Relaxed surfaces of Sn4O13N2 (P21)

Miller indices refer to the conventional cell with roughly a = 16.0 Å, b = 4.8 Å, c = 6.5 Å, beta = 84.2°. A slab's termination, or an adsorbate's site, needn't be the most stable one. Unless it was free, the lattice is the bulk crystal's, which may come from another functional.

A (100) slab (4 N, 26 O and 8 Sn atoms), relaxed in r2SCAN+rVV10:
38
Lattice="4.91 0 0 0 6.3793 0 0 0 28.1795" pbc="T T F"
O 1.908 3.985 7.291
O 3.943 1.888 7.513
O 3.935 6.086 7.514
N 3.982 0.797 7.967
N 1.57 3.986 8.434
O 1.421 2.858 9.054
O 1.419 5.113 9.054
O 4.116 0.797 9.486
O 3.882 3.988 9.801
Sn 4.85 2.47 10.602
Sn 4.846 5.504 10.604
O 0.909 0.795 11.373
O 0.887 3.989 11.645
O 3.334 2.342 11.993
O 3.335 5.626 12.008
Sn 2.381 0.799 12.93
Sn 2.444 3.979 12.923
O 1.481 2.382 13.856
O 1.486 5.586 13.861
O 3.936 0.802 14.323
O 3.941 3.977 14.319
Sn 4.836 2.385 15.249
Sn 4.899 5.584 15.256
O 0.879 0.842 16.187
O 0.88 3.937 16.172
O 3.342 5.574 16.534
O 3.364 2.389 16.807
Sn 2.395 0.713 17.578
Sn 2.391 4.059 17.576
O 1.427 5.575 18.379
O 1.661 2.386 18.694
O 3.876 0.326 19.125
O 3.874 4.45 19.126
N 4.025 5.577 19.745
N 1.527 2.387 20.213
O 1.488 1.296 20.666
O 1.48 3.478 20.666
O 4.363 5.578 20.888

A (100) slab (8 N, 52 O and 16 Sn atoms), relaxed in r2SCAN+rVV10 with the first 42 atoms held:
76
Lattice="4.91 0 0 0 6.3793 0 0 0 43.9057" pbc="T T F"
O 1.468 2.384 13.827
O 1.473 5.583 13.833
O 3.928 3.98 14.347
O 3.923 0.799 14.353
Sn 4.843 2.385 15.274
Sn 4.907 5.583 15.285
O 0.91 0.843 16.21
O 0.91 3.936 16.196
O 3.372 5.575 16.623
O 3.396 2.389 16.898
Sn 2.402 0.717 17.662
Sn 2.397 4.056 17.659
O 1.395 5.575 18.451
O 1.62 2.387 18.781
O 3.855 0.337 19.282
O 3.854 4.439 19.282
N 4.026 5.577 19.897
N 1.507 2.387 20.344
O 1.468 1.287 20.797
O 1.466 3.487 20.797
O 4.405 5.577 21.04
O 1.95 5.578 22.866
O 3.921 1.288 23.108
O 3.923 3.489 23.108
N 3.962 2.389 23.562
N 1.571 5.578 24.008
O 1.399 0.337 24.624
O 1.4 4.438 24.624
O 4.075 2.389 25.125
O 3.85 5.579 25.455
Sn 4.852 0.72 26.246
Sn 4.857 4.059 26.244
O 0.941 2.387 27.008
O 0.917 5.58 27.283
O 3.365 0.84 27.71
O 3.365 3.933 27.695
Sn 2.388 2.39 28.632
Sn 2.452 5.571 28.62
O 1.473 0.796 29.559
O 1.468 3.976 29.553
O 3.923 2.391 30.079
O 3.928 5.571 30.073
O 1.919 3.985 7.281
O 3.936 1.886 7.515
O 3.933 6.084 7.516
N 3.979 0.796 7.969
N 1.572 3.986 8.421
O 1.417 2.857 9.039
O 1.417 5.113 9.039
O 4.116 0.796 9.488
O 3.879 3.986 9.811
Sn 4.86 2.469 10.599
Sn 4.856 5.503 10.601
O 0.929 0.794 11.357
O 0.91 3.988 11.626
O 3.359 2.34 12.008
O 3.358 5.628 12.02
Sn 2.386 0.798 12.929
Sn 2.453 3.98 12.92
Sn 4.908 0.796 30.985
Sn 4.841 3.977 30.976
O 0.904 2.436 31.898
O 0.903 5.527 31.885
O 3.365 0.788 32.28
O 3.384 3.981 32.548
Sn 2.405 2.307 33.306
Sn 2.401 5.652 33.305
O 1.424 0.789 34.095
O 1.661 3.979 34.417
O 3.872 1.918 34.867
O 3.872 6.042 34.867
N 4.027 0.79 35.485
N 1.524 3.98 35.937
O 1.481 2.889 36.39
O 1.478 5.071 36.389
O 4.374 0.79 36.625
